Relaxed surfaces of La3Sb5O12 (I-43m)

Miller indices refer to the conventional cell with roughly a = 11.2 Å. A slab's termination, or an adsorbate's site, needn't be the most stable one. Unless it was free, the lattice is the bulk crystal's, which may come from another functional.

A (100) slab (12 La, 48 O and 20 Sb atoms), relaxed in r2SCAN:
80
Lattice="11.1923 0 0 0 11.1923 0 0 0 26.8427" pbc="T T F"
Sb 8.61 2.823 7.949
Sb 2.582 8.37 7.949
Sb 0 0 8.02
La 5.596 0 8.071
O 7.195 1.575 8.43
O 3.997 9.617 8.43
O 9.917 1.612 8.776
O 1.276 9.581 8.776
O 1.235 1.049 9.114
O 9.957 10.144 9.114
O 4.441 1.227 9.552
O 8.718 3.813 9.587
O 1.488 4.562 9.607
O 9.704 6.631 9.607
O 2.474 7.379 9.587
O 6.751 9.966 9.552
La 8.557 0.149 10.537
La 0.199 2.951 10.493
La 10.993 8.241 10.493
La 2.635 11.043 10.537
Sb 5.28 2.507 10.788
Sb 8.63 5.545 10.762
Sb 2.562 5.647 10.762
Sb 5.913 8.686 10.788
O 6.617 1.305 11.522
O 4.576 9.887 11.522
O 10.021 4.532 11.74
O 1.171 6.66 11.74
O 1.063 1.098 11.854
O 10.129 10.094 11.854
O 3.972 1.904 12.196
O 7.221 9.288 12.196
O 1.77 4.008 12.364
O 9.422 7.184 12.364
O 9.591 1.516 12.459
O 1.601 9.676 12.459
Sb 0 0 13.063
Sb 8.302 2.819 13.263
Sb 2.89 8.373 13.263
La 5.596 0 13.404
La 0 5.596 13.439
Sb 2.706 2.777 13.58
Sb 8.486 8.415 13.58
Sb 5.596 5.596 13.78
O 3.995 4.08 14.384
O 7.197 7.113 14.384
O 7.366 1.588 14.479
O 3.826 9.605 14.479
O 9.568 3.692 14.646
O 1.624 7.501 14.646
O 6.659 4.498 14.989
O 4.533 6.695 14.989
O 4.425 1.064 15.103
O 6.767 10.128 15.103
O 1.021 4.291 15.321
O 10.172 6.901 15.321
Sb 3.034 0.051 16.081
Sb 10.876 3.089 16.055
Sb 0.317 8.103 16.055
Sb 8.158 11.141 16.081
La 5.796 2.645 16.35
La 2.961 5.447 16.306
La 8.231 5.745 16.306
La 5.397 8.547 16.35
O 7.084 1.035 17.236
O 4.108 10.158 17.236
O 3.122 1.783 17.255
O 10.037 4.369 17.29
O 1.155 6.823 17.29
O 8.07 9.409 17.255
O 6.831 4.547 17.729
O 4.361 6.645 17.729
O 4.321 3.984 18.067
O 6.872 7.208 18.067
O 1.599 4.021 18.412
O 9.593 7.171 18.412
La 0 5.596 18.772
Sb 5.596 5.596 18.823
Sb 3.014 2.773 18.894
Sb 8.178 8.419 18.894

A (210) slab (30 La, 120 O and 50 Sb atoms), relaxed in r2SCAN with the first 102 atoms held:
200
Lattice="11.1923 0 0 0 25.0268 0 0 0 30.4136" pbc="T T F"
O 6.676 1.519 12.08
O 9.657 2.381 12.178
O 1.237 13.962 12.221
O 1.08 1.589 12.292
O 7.491 20.708 12.262
Sb 0 6.406 12.406
O 7.132 8.516 12.422
O 1.536 8.034 12.583
La 2.798 0 12.704
La 8.394 0 12.704
La 5.596 6.257 12.704
Sb 2.464 12.513 12.704
Sb 8.728 12.513 12.704
La 5.596 18.77 12.704
O 1.536 16.993 12.825
O 7.132 16.511 12.986
Sb 0 18.621 13.003
O 7.491 4.319 13.147
O 1.08 23.438 13.117
O 1.237 11.065 13.187
O 9.657 22.645 13.23
O 6.676 23.508 13.328
O 9.298 10.453 13.391
O 10.113 17.106 13.618
O 4.517 16.895 13.688
O 4.061 22.806 13.712
Sb 0 2.204 13.806
O 4.359 4.523 13.758
Sb 2.793 21.27 13.949
La 5.596 2.503 13.955
Sb 2.803 8.766 13.953
Sb 8.399 8.752 13.958
La 0 15.016 13.955
Sb 8.389 21.275 13.962
Sb 5.596 15.314 14.105
O 10.113 0.624 14.223
O 9.955 12.996 14.153
O 9.657 19.74 14.199
O 4.517 0.412 14.293
O 3.701 7.066 14.52
O 1.08 19.038 14.583
O 6.833 6.454 14.724
O 4.061 19.9 14.681
O 1.895 13.2 14.764
O 6.676 19.108 14.794
O 1.536 1.008 14.925
Sb 5.596 23.925 14.908
O 7.132 0.526 15.086
Sb 3.132 5.005 15.207
Sb 8.061 5.005 15.207
La 0 11.262 15.207
La 2.798 17.519 15.207
La 8.394 17.519 15.207
La 0 23.775 15.207
O 7.132 9.485 15.328
O 1.536 9.003 15.489
Sb 5.596 11.113 15.505
O 6.676 15.929 15.619
O 1.895 21.837 15.649
O 6.833 3.557 15.69
O 4.061 15.137 15.733
O 1.08 16 15.83
O 3.701 2.945 15.894
O 4.517 9.598 16.12
O 10.113 9.387 16.191
O 9.657 15.298 16.215
Sb 5.596 19.723 16.309
O 9.955 22.041 16.261
Sb 2.803 1.244 16.46
Sb 8.399 1.258 16.456
La 5.596 7.508 16.458
Sb 2.793 13.767 16.465
Sb 8.389 13.762 16.451
La 0 20.021 16.458
Sb 0 7.806 16.607
O 4.359 5.488 16.655
O 4.061 12.232 16.702
O 4.517 18.142 16.726
O 10.113 17.931 16.796
O 9.298 24.584 17.023
O 6.676 11.53 17.086
O 9.657 12.392 17.183
O 1.237 23.973 17.227
O 7.491 5.692 17.267
O 1.08 11.6 17.297
Sb 0 16.417 17.411
O 7.132 18.527 17.428
O 1.536 18.045 17.588
La 5.596 3.754 17.709
La 2.798 10.011 17.709
La 8.394 10.011 17.709
La 5.596 16.267 17.709
Sb 2.464 22.524 17.709
Sb 8.728 22.524 17.709
O 1.536 1.977 17.831
O 7.132 1.495 17.991
Sb 0 3.605 18.008
O 1.08 8.421 18.122
O 9.657 7.629 18.236
O 7.491 14.329 18.152
O 1.237 21.076 18.192
O 6.676 8.492 18.333
Sb 10.729 8.148 7.76
O 9.489 6.718 8.354
O 1.04 7.06 8.372
O 4.477 6.565 8.619
La 11.04 4.994 9.137
O 10.032 2.989 9.207
Sb 2.833 11.144 9.19
Sb 2.949 23.685 9.223
Sb 5.414 5.057 9.269
O 10.17 9.257 9.291
O 6.684 21.045 9.71
O 3.407 21.823 9.681
O 1.942 9.536 9.784
O 1.716 3.131 9.885
O 6.633 9.41 9.917
La 2.83 7.357 10.02
La 11.148 1.465 10.196
La 8.213 7.81 10.152
O 0.838 16.031 10.188
La 0.032 13.84 10.295
O 1.67 12.187 10.439
Sb 8.079 19.997 10.403
O 1.446 24.049 10.383
Sb 5.704 0.999 10.463
O 6.658 5.955 10.512
O 4.25 11.076 10.451
O 3.035 18.325 10.577
O 4.156 24.37 10.645
O 6.838 24.402 10.603
O 4.097 4.902 10.823
Sb 2.634 20.277 10.795
O 1.158 5.873 10.929
O 7.164 18.346 10.952
Sb 2.459 16.466 11.132
O 9.713 5.248 11.24
O 10.092 24.456 11.161
La 0.064 9.906 11.283
O 9.966 12.151 11.257
La 5.743 22.507 11.276
Sb 8.397 3.769 11.415
Sb 2.698 3.586 11.513
Sb 5.611 9.861 11.481
O 4.501 8.19 11.601
Sb 11.128 22.896 11.587
O 3.988 1.972 11.694
O 10.111 7.903 11.742
Sb 8.634 16.565 11.725
O 4.28 20.449 11.801
O 9.382 14.762 11.999
O 9.382 20.276 18.415
O 4.28 14.589 18.613
O 10.111 2.107 18.672
O 3.988 8.039 18.72
Sb 8.634 18.472 18.688
O 4.501 1.82 18.813
Sb 11.128 12.141 18.826
Sb 5.611 0.15 18.933
Sb 2.698 6.425 18.901
Sb 8.397 6.242 18.999
La 0.064 0.105 19.13
La 5.743 12.53 19.138
O 9.713 4.763 19.174
O 9.966 22.886 19.157
O 10.092 10.581 19.252
Sb 2.459 18.571 19.282
O 1.158 4.138 19.484
O 7.164 16.692 19.462
O 4.097 5.109 19.591
Sb 2.634 14.76 19.618
O 6.838 10.636 19.811
O 4.156 10.668 19.769
O 3.035 16.713 19.837
O 6.658 4.056 19.901
Sb 5.704 9.012 19.951
O 1.446 10.989 20.031
Sb 8.079 15.041 20.01
O 1.67 22.851 19.974
O 4.25 23.961 19.963
La 0.032 21.198 20.118
La 11.148 8.545 20.218
O 0.838 19.007 20.226
La 8.213 2.201 20.262
La 2.83 2.654 20.394
O 6.633 0.6 20.496
O 1.716 6.88 20.529
O 1.942 0.475 20.63
O 3.407 13.214 20.733
O 6.684 13.992 20.703
O 10.17 0.754 21.122
Sb 5.414 4.954 21.145
O 10.032 7.022 21.206
Sb 2.949 11.353 21.191
Sb 2.833 23.893 21.224
La 11.04 5.017 21.277
O 4.477 3.446 21.795
O 1.04 2.951 22.041
O 9.489 3.293 22.06
Sb 10.729 1.862 22.654

A (111) slab (24 La, 96 O and 40 Sb atoms), relaxed in r2SCAN with the first 68 atoms held:
160
Lattice="15.8283 0 0 7.9142 13.7077 0 0 0 27.6675" pbc="T T F"
O 6.383 3.685 11.366
O 9.446 3.685 11.366
O 7.914 6.338 11.366
O 14.297 3.392 11.781
O 17.36 3.392 11.781
O 10.086 10.686 11.781
O 21.571 10.686 11.781
O 11.617 13.338 11.781
O 20.039 13.338 11.781
Sb 2.214 1.279 12.11
Sb 13.614 1.279 12.11
Sb 7.914 11.151 12.11
La 5.936 1.142 12.303
La 9.893 1.142 12.303
La 3.957 4.569 12.303
Sb 7.914 4.569 12.312
La 11.871 4.569 12.303
Sb 15.828 4.578 12.3
La 5.936 7.996 12.303
La 9.893 7.996 12.303
Sb 11.879 11.419 12.3
Sb 19.778 11.419 12.3
Sb 13.614 7.86 12.495
Sb 18.043 7.86 12.495
Sb 15.828 11.696 12.495
O 3.846 2.22 12.648
O 11.983 2.22 12.648
O 7.914 9.267 12.648
O 13.509 6.037 13.204
O 18.147 6.037 13.204
O 11.983 8.681 13.204
O 19.674 8.681 13.204
O 14.302 12.698 13.204
O 17.355 12.698 13.204
O 7.914 1.892 13.386
O 5.595 5.908 13.386
O 10.233 5.908 13.386
O 15.828 4.276 14.282
O 11.617 11.57 14.282
O 20.039 11.57 14.282
O 14.297 8.254 14.597
O 17.36 8.254 14.597
O 15.828 10.907 14.597
O 5.743 1.547 15.012
O 10.086 1.547 15.012
O 4.211 4.2 15.012
O 11.617 4.2 15.012
O 6.383 7.961 15.012
O 9.446 7.961 15.012
Sb 7.914 2.012 15.341
Sb 5.7 5.848 15.341
Sb 10.129 5.848 15.341
Sb 3.95 2.28 15.531
Sb 11.879 2.28 15.531
La 13.85 5.712 15.534
La 17.807 5.712 15.534
Sb 7.914 9.147 15.531
La 11.871 9.138 15.534
Sb 15.828 9.138 15.543
La 19.785 9.138 15.534
La 13.85 12.565 15.534
La 17.807 12.565 15.534
Sb 15.828 2.557 15.726
Sb 10.129 12.429 15.726
Sb 21.528 12.429 15.726
O 7.914 0.129 15.879
O 4.068 6.79 15.879
O 11.76 6.79 15.879
O 3.923 2.265 8.033
O 11.906 2.265 8.033
O 7.914 9.178 8.033
O 15.828 1.822 8.454
O 9.492 12.797 8.454
O 22.165 12.797 8.454
O 14.048 6.378 8.626
O 17.609 6.378 8.626
O 12.547 8.977 8.626
O 19.109 8.977 8.626
O 14.328 12.061 8.626
O 17.329 12.061 8.626
La 3.824 0.047 8.988
La 12.004 0.047 8.988
La 1.953 3.288 8.988
La 13.875 3.288 8.988
Sb 12.196 7.042 9.004
Sb 19.46 7.042 9.004
La 6.043 10.372 8.988
La 9.785 10.372 8.988
Sb 15.828 13.332 9.004
Sb 5.448 3.145 9.119
Sb 10.38 3.145 9.119
Sb 7.914 7.417 9.119
Sb 0 0 9.305
O 15.828 4.612 9.47
O 11.908 11.402 9.47
O 19.749 11.402 9.47
Sb 15.828 6.531 9.585
Sb 13.57 10.442 9.585
Sb 18.086 10.442 9.585
O 5.6 1.335 9.956
O 10.228 1.335 9.956
O 3.956 4.182 9.956
O 11.872 4.182 9.956
O 6.27 8.191 9.956
O 9.558 8.191 9.956
O 2.366 1.366 10.186
O 13.462 1.366 10.186
O 7.914 10.976 10.186
O 12.231 7.061 10.981
O 19.426 7.061 10.981
O 15.828 13.293 10.981
O 14.278 3.582 16.418
O 17.379 3.582 16.418
O 10.241 10.574 16.418
O 21.416 10.574 16.418
O 11.792 13.26 16.418
O 19.865 13.26 16.418
O 15.828 6.431 16.624
O 13.484 10.492 16.624
O 18.173 10.492 16.624
O 4.261 2.46 17.463
O 11.567 2.46 17.463
O 7.914 8.788 17.463
O 15.828 1.776 17.702
O 9.452 12.82 17.702
O 22.204 12.82 17.702
O 13.601 6.161 18.159
O 18.056 6.161 18.159
O 12.136 8.698 18.159
O 19.521 8.698 18.159
O 14.363 12.557 18.159
O 17.293 12.557 18.159
Sb 7.914 0.117 18.358
Sb 4.059 6.795 18.358
Sb 11.77 6.795 18.358
Sb 15.828 6.534 18.584
Sb 13.573 10.441 18.584
Sb 18.084 10.441 18.584
Sb 0 0 18.72
La 3.907 0.077 18.809
La 11.922 0.077 18.809
Sb 5.624 3.247 18.8
Sb 10.204 3.247 18.8
La 2.02 3.345 18.809
La 13.809 3.345 18.809
Sb 7.914 7.213 18.8
La 6.027 10.286 18.809
La 9.801 10.286 18.809
O 15.828 4.701 19.189
O 11.985 11.357 19.189
O 19.672 11.357 19.189
O 2.291 1.323 19.548
O 13.538 1.323 19.548
O 7.914 11.063 19.548
O 5.691 1.485 19.564
O 10.138 1.485 19.564
O 4.131 4.186 19.564
O 11.697 4.186 19.564
O 6.355 8.037 19.564
O 9.474 8.037 19.564

A (211) slab (18 La, 72 O and 30 Sb atoms), relaxed in r2SCAN with the first 40 atoms held:
120
Lattice="9.6928 0 0 0 15.8283 0 0 0 28.334" pbc="T T F"
La 4.846 5.936 12.389
La 4.846 9.893 12.389
Sb 4.654 2.214 12.525
Sb 4.654 13.614 12.525
O 2.699 2.319 12.586
O 2.699 13.509 12.586
O 2.517 5.595 12.714
O 2.517 10.233 12.714
O 7.556 5.743 12.794
O 7.556 10.086 12.794
O 0.679 0 13.015
O 5.93 7.914 13.138
Sb 7.885 7.914 13.259
O 5.192 3.846 13.467
Sb 8.074 3.95 13.527
Sb 8.074 11.879 13.527
O 5.192 11.983 13.467
O 0.364 4.211 13.678
O 0.364 11.617 13.678
Sb 8.27 0 13.804
Sb 1.808 5.7 14.538
Sb 1.808 10.129 14.538
O 4.325 1.531 14.639
O 4.325 14.297 14.639
La 1.615 1.979 14.674
La 1.615 13.85 14.674
O 8.979 1.527 14.806
O 8.979 14.302 14.806
O 3.91 6.383 14.932
O 3.91 9.446 14.932
O 2.517 4.068 15.359
O 7.556 4.211 15.447
O 7.556 11.617 15.447
O 2.517 11.76 15.359
O 6.826 0 15.523
Sb 4.843 0 15.825
La 4.846 3.957 15.816
Sb 4.855 7.914 15.816
La 4.846 11.871 15.816
O 1.961 0 15.945
O 9.381 5.692 8.02
O 9.381 10.136 8.02
O 2.466 0 8.062
La 1.34 2.104 8.094
La 1.34 13.725 8.094
O 8.848 2.072 8.223
O 8.848 13.756 8.223
Sb 1.509 6.036 8.318
Sb 1.509 9.792 8.318
O 4.074 2.016 8.561
O 4.074 13.812 8.561
O 7.159 7.914 8.697
O 2.018 4.183 8.844
O 2.018 11.645 8.844
Sb 4.732 3.882 9.019
Sb 4.732 11.946 9.019
Sb 4.143 0 9.083
Sb 5.243 7.914 9.097
O 6.659 3.611 9.379
O 6.659 12.217 9.379
Sb 8.007 2.254 9.949
La 8.013 5.972 9.913
La 8.013 9.856 9.913
Sb 8.007 13.574 9.949
O 5.602 6.272 10.167
O 5.602 9.557 10.167
O 1.051 1.519 10.345
O 1.157 6.42 10.278
O 1.157 9.408 10.278
O 1.051 14.309 10.345
O 9.003 3.79 10.667
O 9.003 12.039 10.667
O 4.199 3.74 10.914
O 4.199 12.088 10.914
Sb 1.792 0 11.346
La 1.564 3.964 11.291
O 3.557 7.914 11.267
La 1.564 11.865 11.291
O 8.366 7.914 11.353
Sb 1.653 7.914 11.582
La 8.05 2.029 16.93
La 8.05 13.799 16.93
Sb 7.782 5.782 17.133
Sb 7.782 10.046 17.133
O 5.855 5.546 17.203
O 5.855 10.282 17.203
O 1.061 2.103 17.312
O 1.061 13.725 17.312
O 5.74 2.333 17.384
O 5.74 13.495 17.384
O 4.062 7.914 17.597
Sb 1.533 0 17.824
O 9.184 0 17.987
O 8.37 4.093 17.971
O 8.37 11.735 17.971
Sb 1.475 3.913 18.211
Sb 1.475 11.915 18.211
O 3.5 3.62 18.385
O 3.5 12.208 18.385
Sb 1.376 7.914 18.785
Sb 4.899 2.367 19.171
La 4.62 6.077 19.226
La 4.62 9.751 19.226
Sb 4.899 13.461 19.171
O 7.595 6.265 19.273
O 7.595 9.564 19.273
O 2.396 6.393 19.476
O 2.396 9.435 19.476
O 7.58 1.591 19.567
O 7.58 14.237 19.567
O 0.667 3.402 19.9
O 0.667 12.426 19.9
Sb 8.624 0 19.967
O 5.798 3.883 19.989
O 5.798 11.945 19.989
La 8.179 3.996 20.212
O 0.028 7.914 20.22
O 5.551 7.914 20.22
La 8.179 11.832 20.212
Sb 7.725 7.914 20.459

A (211) slab (18 La, 72 O and 30 Sb atoms), relaxed in r2SCAN with the first 57 atoms held:
120
Lattice="9.6928 0 0 0 15.8283 0 0 0 30.0814" pbc="T T F"
La 1.615 1.979 12.253
La 1.615 13.85 12.253
O 9.16 5.595 12.45
Sb 1.423 5.7 12.389
Sb 1.423 10.129 12.389
O 9.16 10.233 12.45
O 8.979 2.319 12.578
O 8.979 13.509 12.578
O 4.325 2.172 12.658
O 4.325 13.657 12.658
O 7.141 7.914 12.879
O 2.699 0 13.002
Sb 4.654 0 13.123
O 1.961 4.068 13.331
O 1.961 11.76 13.331
Sb 4.843 3.964 13.391
Sb 4.843 11.864 13.391
O 6.826 3.703 13.542
O 6.826 12.125 13.542
Sb 5.039 7.914 13.668
Sb 8.27 2.214 14.401
Sb 8.27 13.614 14.401
La 8.077 5.936 14.538
O 1.094 6.383 14.503
O 1.094 9.446 14.503
La 8.077 9.893 14.538
O 5.748 6.387 14.67
O 5.748 9.441 14.67
O 0.679 1.531 14.796
O 0.679 14.297 14.796
O 8.979 3.846 15.223
O 8.979 11.983 15.223
O 4.325 3.703 15.31
O 4.325 12.125 15.31
O 3.595 7.914 15.387
Sb 1.624 0 15.68
La 1.615 3.957 15.68
Sb 1.612 7.914 15.688
La 1.615 11.871 15.68
O 8.423 7.914 15.809
La 4.846 5.936 16.822
La 4.846 9.893 16.822
Sb 4.654 2.214 16.958
O 2.699 2.319 17.019
O 2.699 13.509 17.019
Sb 4.654 13.614 16.958
O 2.517 5.595 17.147
O 2.517 10.233 17.147
O 7.556 5.743 17.227
O 7.556 10.086 17.227
O 0.679 0 17.448
O 5.93 7.914 17.571
Sb 7.885 7.914 17.692
O 5.192 3.846 17.9
O 5.192 11.983 17.9
Sb 8.074 3.95 17.96
Sb 8.074 11.879 17.96
O 6.193 2.421 8.036
O 6.193 13.407 8.036
Sb 8.022 1.915 8.125
Sb 8.022 13.914 8.125
O 8.965 3.47 8.836
O 8.965 12.358 8.836
Sb 1.636 0 8.99
O 3.575 0 8.956
Sb 1.627 3.828 8.988
Sb 1.627 12.001 8.988
O 3.593 4.243 9.51
O 3.593 11.585 9.51
O 2.045 1.989 9.701
O 2.045 13.839 9.701
La 4.815 1.951 9.805
La 4.815 13.877 9.805
O 7.641 1.433 10.079
O 7.641 14.395 10.079
O 6.717 6.336 10.426
O 6.717 9.492 10.426
Sb 4.786 5.516 10.585
Sb 4.786 10.312 10.585
O 5.825 3.9 10.771
O 1.018 4.255 10.792
O 1.018 11.573 10.792
O 5.825 11.928 10.771
O 0.513 0 10.872
Sb 7.775 7.914 11.021
La 8.132 3.989 11.055
La 8.132 11.839 11.055
O 5.229 0 11.236
Sb 8.169 0 11.344
Sb 8.216 0 18.11
O 0.382 4.284 18.085
O 0.382 11.544 18.085
O 4.418 1.543 18.999
O 8.92 1.575 19.031
Sb 1.699 5.575 18.961
Sb 1.699 10.253 18.961
O 4.418 14.285 18.999
O 8.92 14.253 19.031
La 1.617 1.927 19.266
O 4.344 6.396 19.321
O 4.344 9.433 19.321
La 1.617 13.901 19.266
O 6.881 0 19.816
O 2.602 4.111 19.796
O 7.501 4.169 19.796
Sb 5.391 7.914 19.767
O 2.602 11.717 19.796
O 7.501 11.66 19.796
Sb 4.879 0 20.25
La 5.021 3.858 20.249
La 5.021 11.97 20.249
O 2.264 0 20.357
La 8.029 1.954 21.238
La 8.029 13.874 21.238
O 0.729 1.9 21.432
O 0.729 13.928 21.432
O 5.844 2.461 21.59
O 5.844 13.367 21.59
Sb 1.1 0 22.183
O 8.731 0 22.305

A (332) slab (30 La, 120 O and 50 Sb atoms), relaxed in r2SCAN with the first 80 atoms held:
200
Lattice="15.8283 0 0 0 18.5604 0 0 0 28.6993" pbc="T T F"
O 3.846 11.799 12.034
O 11.983 11.799 12.034
O 3.703 2.639 12.208
O 12.125 2.639 12.208
Sb 2.214 4.319 12.245
Sb 13.614 4.319 12.245
La 5.936 4.218 12.458
La 9.893 4.218 12.458
O 2.319 9.195 12.494
O 13.509 9.195 12.494
O 3.846 5.34 12.611
O 11.983 5.34 12.611
O 4.211 14.831 12.592
O 11.617 14.831 12.592
O 2.172 0.027 12.67
O 13.657 0.027 12.67
O 5.595 9.1 12.695
O 10.233 9.1 12.695
Sb 0 0.542 12.913
O 0 14.233 13.018
Sb 3.964 0.839 13.053
Sb 11.864 0.839 13.053
Sb 7.914 1.145 13.197
O 7.914 5.145 13.395
O 1.531 11.621 13.48
O 14.297 11.621 13.48
O 6.387 2.256 13.721
O 9.441 2.256 13.721
La 1.979 16.029 13.652
La 13.85 16.029 13.652
O 0 17.341 13.77
O 0 7.649 13.862
O 6.383 11.405 13.94
O 9.446 11.405 13.94
Sb 5.7 15.929 13.865
Sb 10.129 15.929 13.865
La 3.957 12.655 14.248
Sb 7.914 12.663 14.244
La 11.871 12.655 14.248
Sb 0 12.656 14.257
O 4.068 16.861 14.42
O 11.76 16.861 14.42
O 4.211 7.701 14.594
O 11.617 7.701 14.594
Sb 5.7 9.381 14.631
Sb 10.129 9.381 14.631
La 1.979 9.28 14.845
La 13.85 9.28 14.845
O 5.595 14.257 14.88
O 10.233 14.257 14.88
O 3.703 1.333 14.979
O 12.125 1.333 14.979
O 4.068 10.402 14.997
O 11.76 10.402 14.997
O 5.743 5.088 15.056
O 10.086 5.088 15.056
O 2.319 14.162 15.082
O 13.509 14.162 15.082
Sb 7.914 5.604 15.299
O 7.914 0.735 15.405
Sb 3.95 5.901 15.439
Sb 11.879 5.901 15.439
Sb 0 6.207 15.584
O 0 10.207 15.781
O 6.383 16.683 15.866
O 9.446 16.683 15.866
La 5.936 2.531 16.038
La 9.893 2.531 16.038
O 1.527 7.318 16.107
O 14.302 7.318 16.107
O 7.914 3.843 16.157
O 7.914 12.711 16.248
Sb 2.214 2.43 16.251
Sb 13.614 2.43 16.251
O 1.531 16.466 16.326
O 14.297 16.466 16.326
Sb 0 17.725 16.63
La 3.957 17.717 16.634
Sb 7.914 17.718 16.643
La 11.871 17.717 16.634
O 3.898 4.264 7.925
O 11.93 4.264 7.925
O 0 3.965 8.525
Sb 5.347 5.355 8.729
Sb 10.481 5.355 8.729
O 0 6.855 8.685
La 1.812 5.655 8.784
La 14.016 5.655 8.784
O 1.572 1.352 9.078
O 14.256 1.352 9.078
O 6.43 0.656 9.346
O 9.398 0.656 9.346
O 0 16.334 9.278
La 3.775 2.451 9.446
La 12.054 2.451 9.446
Sb 7.914 2 9.478
O 3.985 6.523 9.508
O 11.843 6.523 9.508
Sb 0 2.429 9.752
O 4.616 16.244 9.903
O 11.212 16.244 9.903
La 1.87 17.694 9.971
La 13.959 17.694 9.971
O 5.61 3.898 10.084
O 10.218 3.898 10.084
O 2.311 3.958 10.347
O 13.518 3.958 10.347
O 4.004 0.22 10.368
O 11.824 0.22 10.368
O 3.987 9.719 10.376
O 11.841 9.719 10.376
O 6.09 13.708 10.412
O 9.739 13.708 10.412
Sb 4.223 14.422 10.637
Sb 11.606 14.422 10.637
Sb 5.661 17.84 10.592
Sb 10.168 17.84 10.592
Sb 0 14.809 10.67
O 7.914 9.287 10.943
O 0 18.454 11.098
Sb 2.427 10.689 11.246
Sb 13.401 10.689 11.246
La 5.938 10.762 11.17
La 9.891 10.762 11.17
Sb 7.914 14.079 11.238
O 1.658 15.725 11.344
O 14.17 15.725 11.344
O 7.914 2.347 11.429
O 6.363 6.573 11.423
O 9.466 6.573 11.423
O 1.516 6.265 11.507
O 14.312 6.265 11.507
La 4.031 7.547 11.633
La 11.798 7.547 11.633
O 7.914 12.201 11.592
Sb 0 7.547 11.826
Sb 7.914 7.601 12.106
O 3.882 3.31 16.844
O 11.946 3.31 16.844
O 3.753 12.681 16.93
O 12.076 12.681 16.93
Sb 2.001 14.471 16.961
Sb 13.827 14.471 16.961
O 2.3 0.682 17.224
O 13.528 0.682 17.224
O 4.254 6.385 17.338
O 11.575 6.385 17.338
La 5.869 14.155 17.296
La 9.96 14.155 17.296
O 2.231 10.176 17.359
O 13.598 10.176 17.359
Sb 4.06 10.785 17.363
Sb 11.769 10.785 17.363
O 5.637 0.625 17.475
O 10.192 0.625 17.475
O 0 5.769 17.728
Sb 0 10.628 17.68
Sb 7.914 11.289 17.757
O 3.639 15.415 17.808
O 12.189 15.415 17.808
O 7.914 15.092 17.94
O 1.526 3.102 18.175
O 14.303 3.102 18.175
O 6.388 12.237 18.447
O 9.44 12.237 18.447
Sb 5.627 7.397 18.475
Sb 10.201 7.397 18.475
La 2.006 7.511 18.472
La 13.823 7.511 18.472
Sb 7.914 4.273 18.608
O 0 8.929 18.61
O 0 17.669 18.569
O 6.461 2.942 18.656
O 9.368 2.942 18.656
Sb 0 4.216 19.004
La 3.888 4.315 19.059
La 11.94 4.315 19.059
O 4.138 8.434 19.107
O 11.69 8.434 19.107
O 4.088 17.827 19.256
O 11.74 17.827 19.256
Sb 5.682 1.037 19.405
Sb 10.146 1.037 19.405
O 5.884 15.65 19.427
O 9.944 15.65 19.427
O 5.758 5.769 19.515
O 10.07 5.769 19.515
Sb 7.914 16.258 19.459
La 1.898 0.823 19.641
La 13.931 0.823 19.641
O 2.265 5.642 19.583
O 13.563 5.642 19.583
Sb 3.948 16.002 19.835
Sb 11.881 16.002 19.835
O 4.072 1.995 19.853
O 11.756 1.995 19.853
Sb 0 16.248 20.03
O 0 1.547 20.371
O 1.615 17.111 20.631
O 14.213 17.111 20.631
